Relaxed crystal structures

Cu2Ni3S4 (P-43m), relaxed in r2SCAN+rVV10:
{"group": "P-43m", "cell": {"a": 5.173}, "sites": [["Cu", "1a", 0, 0, 0], ["Cu", "1b", 0.5, 0.5, 0.5], ["Ni", "3c", 0, 0.5, 0.5], ["S", "4e", 0.2477, 0.2477, 0.2477]]}

Cu2Ni3S4 (P21/c), relaxed in r2SCAN+rVV10:
{"group": "P2_1/c", "cell": {"a": 5.175, "b": 9.199, "c": 5.699, "beta": 114.76}, "sites": [["Ni", "2a", 0, 0, 0], ["Ni", "4e", 0.2739, 0.1317, 0.5058], ["Cu", "4e", 0.6548, 0.1854, 0.0512], ["S", "4e", 0.454, 0.0411, 0.2485], ["S", "4e", 0.0481, 0.1835, 0.7536]]}

Cu2Ni3S4 (P-3m1), relaxed in r2SCAN+rVV10:
{"group": "P-3m1", "cell": {"a": 3.554, "c": 11.504}, "sites": [["Ni", "1a", 0, 0, 0], ["Ni", "2c", 0, 0, 0.2294], ["S", "2d", "1/3", "2/3", 0.1143], ["S", "2d", "2/3", "1/3", 0.3451], ["Cu", "2d", "1/3", "2/3", 0.4416]]}

Cu2Ni3S4 (R-3m), relaxed in r2SCAN+rVV10:
{"group": "R-3m", "cell": {"a": 7.236, "c": 18.667}, "sites": [["Cu", "6c", 0, 0, 0.1375], ["Cu", "6c", 0, 0, 0.4342], ["Ni", "18h", 0.8315, 0.1685, 0.0404], ["S", "6c", 0, 0, 0.2549], ["S", "18h", 0.163, 0.837, 0.0787]]}

Cu2Ni3S4 (R3m), relaxed in r2SCAN+rVV10:
{"group": "R3m", "cell": {"a": 3.547, "c": 70.903}, "sites": [["Ni", "3a", 0, 0, 0.0188], ["Ni", "3a", 0, 0, 0.056], ["Ni", "3a", 0, 0, 0.093], ["Ni", "3a", 0, 0, 0.1301], ["Ni", "3a", 0, 0, 0.1672], ["Ni", "3a", 0, 0, 0.2045], ["S", "3a", 0, 0, 0.6668], ["S", "3a", 0, 0, 0.3707], ["S", "3a", 0, 0, 0.7411], ["S", "3a", 0, 0, 0.4448], ["S", "3a", 0, 0, 0.8152], ["S", "3a", 0, 0, 0.5189], ["S", "3a", 0, 0, 0.8901], ["S", "3a", 0, 0, 0.6026], ["Cu", "3a", 0, 0, 0.5713], ["Cu", "3a", 0, 0, 0.28], ["Cu", "3a", 0, 0, 0.6341], ["Cu", "3a", 0, 0, 0.3185]]}

Cu2Ni3S4 (P321), relaxed in r2SCAN+rVV10:
{"group": "P321", "cell": {"a": 6.045, "c": 32.048}, "sites": [["Ni", "6g", 0.6648, -0.0003, 0.2077], ["Ni", "6g", 0.667, 0.0001, 0.2916], ["Ni", "6g", 0.6667, 0, 0.3745], ["Ni", "6g", 0.6667, 0, 0.4579], ["S", "6g", 0.3286, 0.0051, 0.1686], ["S", "2c", 0, 0, 0.2506], ["S", "2d", "1/3", "2/3", 0.25], ["S", "2d", "2/3", "1/3", 0.2509], ["S", "6g", 0.3333, -0.0002, 0.3334], ["S", "2c", 0, 0, 0.4161], ["S", "2d", "1/3", "2/3", 0.4161], ["S", "2d", "2/3", "1/3", 0.4161], ["S", "3f", 0.3333, 0, 0.5], ["S", "1a", 0, 0, 0], ["S", "2d", "1/3", "2/3", 0.0617], ["S", "2d", "2/3", "1/3", 0.0467], ["Cu", "2c", 0, 0, 0.1213], ["Cu", "2d", "1/3", "2/3", 0.1341], ["Cu", "6g", 0.4347, 0.0787, 0.1011], ["Cu", "6g", 0.7428, -0.0194, 0.0533]]}

Cu2Ni3S4 (P321), relaxed in r2SCAN+rVV10:
{"group": "P321", "cell": {"a": 5.998, "c": 32.514}, "sites": [["Ni", "6g", 0.6671, -0.0007, 0.2096], ["Ni", "6g", 0.6667, 0.0001, 0.2933], ["Ni", "6g", 0.6666, -0.0001, 0.3754], ["Ni", "6g", 0.6667, 0, 0.4582], ["S", "6g", 0.3312, -0.0012, 0.1726], ["S", "2c", 0, 0, 0.2532], ["S", "2d", "1/3", "2/3", 0.2525], ["S", "2d", "2/3", "1/3", 0.2526], ["S", "6g", 0.3335, -0.0001, 0.3348], ["S", "2c", 0, 0, 0.4169], ["S", "2d", "1/3", "2/3", 0.4169], ["S", "2d", "2/3", "1/3", 0.4169], ["S", "3f", 0.3333, 0, 0.5], ["S", "1a", 0, 0, 0], ["S", "2d", "1/3", "2/3", 0.0647], ["S", "2d", "2/3", "1/3", 0.0713], ["Cu", "2d", "1/3", "2/3", -0.0033], ["Cu", "2d", "1/3", "2/3", 0.1355], ["Cu", "6g", 0.2584, 0.0337, 0.1069], ["Cu", "6g", 0.7257, -0.0081, 0.0458]]}

Cu2Ni3S4 (C2), relaxed in r2SCAN+rVV10:
{"group": "C2", "cell": {"a": 9.945, "b": 5.754, "c": 5.81, "beta": 125.51}, "sites": [["Cu", "4c", 0.1257, 0, 0.4992], ["Ni", "2a", 0, 0.1343, 0], ["Ni", "4c", 0.1265, 0.5183, 0.9968], ["S", "4c", 0.1141, 0.3876, 0.3524], ["S", "4c", 0.1316, 0.89, 0.8949]]}

Cu2Ni3S4 (P321), relaxed in r2SCAN+rVV10:
{"group": "P321", "cell": {"a": 6.045, "c": 32.007}, "sites": [["Ni", "2c", 0, 0, 0.2077], ["Ni", "2d", "1/3", "2/3", 0.2102], ["Ni", "2d", "2/3", "1/3", 0.207], ["Ni", "2c", 0, 0, 0.292], ["Ni", "2d", "1/3", "2/3", 0.2928], ["Ni", "2d", "2/3", "1/3", 0.2917], ["Ni", "2c", 0, 0, 0.3752], ["Ni", "2d", "1/3", "2/3", 0.3754], ["Ni", "2d", "2/3", "1/3", 0.3752], ["Ni", "2c", 0, 0, 0.4584], ["Ni", "2d", "1/3", "2/3", 0.4585], ["Ni", "2d", "2/3", "1/3", 0.4584], ["S", "6g", 0.3359, 0.0091, 0.1689], ["S", "6g", 0.666, -0.0006, 0.2507], ["S", "6g", 0.3335, 0.0007, 0.3338], ["S", "6g", 0.6666, -0.0001, 0.4169], ["S", "3f", 0.3332, 0, 0.5], ["S", "1a", 0, 0, 0], ["S", "2d", "1/3", "2/3", 0.0611], ["S", "2d", "2/3", "1/3", 0.0469], ["Cu", "2c", 0, 0, 0.1231], ["Cu", "2d", "1/3", "2/3", 0.133], ["Cu", "6g", 0.434, 0.0795, 0.1012], ["Cu", "6g", 0.7433, -0.02, 0.0537]]}

Cu2Ni3S4 (P321), no spin, relaxed in r2SCAN+rVV10:
{"group": "P321", "cell": {"a": 5.979, "c": 31.345}, "sites": [["Ni", "2c", 0, 0, 0.2118], ["Ni", "2d", "1/3", "2/3", 0.2151], ["Ni", "2d", "2/3", "1/3", 0.2126], ["Ni", "2c", 0, 0, 0.2955], ["Ni", "2d", "1/3", "2/3", 0.2963], ["Ni", "2d", "2/3", "1/3", 0.2954], ["Ni", "2c", 0, 0, 0.3771], ["Ni", "2d", "1/3", "2/3", 0.3775], ["Ni", "2d", "2/3", "1/3", 0.3772], ["Ni", "2c", 0, 0, 0.4591], ["Ni", "2d", "1/3", "2/3", 0.4592], ["Ni", "2d", "2/3", "1/3", 0.459], ["S", "6g", 0.3387, 0.0111, 0.1745], ["S", "6g", 0.667, -0.0002, 0.2546], ["S", "6g", 0.3338, 0.0003, 0.3363], ["S", "6g", 0.6673, 0.0003, 0.4183], ["S", "3f", 0.3337, 0, 0.5], ["S", "1a", 0, 0, 0], ["S", "2d", "1/3", "2/3", 0.0638], ["S", "2d", "2/3", "1/3", 0.0476], ["Cu", "2c", 0, 0, 0.1264], ["Cu", "2d", "1/3", "2/3", 0.137], ["Cu", "6g", 0.4353, 0.0783, 0.1045], ["Cu", "6g", 0.7465, -0.017, 0.0559]]}

Cu2Ni3S4 (P21/c), no spin, relaxed in r2SCAN+rVV10:
{"group": "P2_1/c", "cell": {"a": 4.953, "b": 9.598, "c": 5.884, "beta": 112.06}, "sites": [["Ni", "2a", 0, 0, 0], ["Ni", "4e", 0.2933, 0.1354, 0.5231], ["Cu", "4e", 0.7081, 0.1852, 0.1564], ["S", "4e", 0.4468, 0.0362, 0.2594], ["S", "4e", 0.0869, 0.1826, 0.7893]]}

Cu2Ni3S4 (P-1), relaxed in r2SCAN+rVV10:
{"group": "P-1", "cell": {"a": 7.132, "b": 7.154, "c": 11.369, "alpha": 83.41, "beta": 83.22, "gamma": 74.29}, "sites": [["Cu", "2i", 0.1098, 0.3796, 0.252], ["Cu", "2i", 0.1935, 0.1898, 0.9471], ["Cu", "2i", 0.3079, 0.3068, 0.556], ["Cu", "2i", 0.349, 0.6419, 0.9903], ["Ni", "2i", 0.0451, 0.0614, 0.7963], ["Ni", "2i", 0.1404, 0.8568, 0.4933], ["Ni", "2i", 0.3086, 0.8276, 0.678], ["Ni", "2i", 0.3151, 0.7999, 0.1843], ["Ni", "2i", 0.4022, 0.0863, 0.2539], ["Ni", "2i", 0.4468, 0.4601, 0.6987], ["S", "2i", 0.0952, 0.6547, 0.1319], ["S", "2i", 0.1151, 0.1037, 0.6029], ["S", "2i", 0.1657, 0.6053, 0.6256], ["S", "2i", 0.1638, 0.113, 0.1423], ["S", "2i", 0.3282, 0.9027, 0.8588], ["S", "2i", 0.3787, 0.3301, 0.3599], ["S", "2i", 0.3922, 0.8182, 0.3652], ["S", "2i", 0.3978, 0.3768, 0.8911]]}

Cu2Ni3S4 (I-42d), relaxed in r2SCAN+rVV10:
{"group": "I-42d", "cell": {"a": 8.54, "c": 7.5}, "sites": [["Ni", "8d", 0.3834, 0.25, 0.125], ["Ni", "4a", 0, 0, 0], ["Cu", "8d", 0.0889, 0.25, 0.125], ["S", "16e", 0.0335, 0.7362, 0.3926]]}
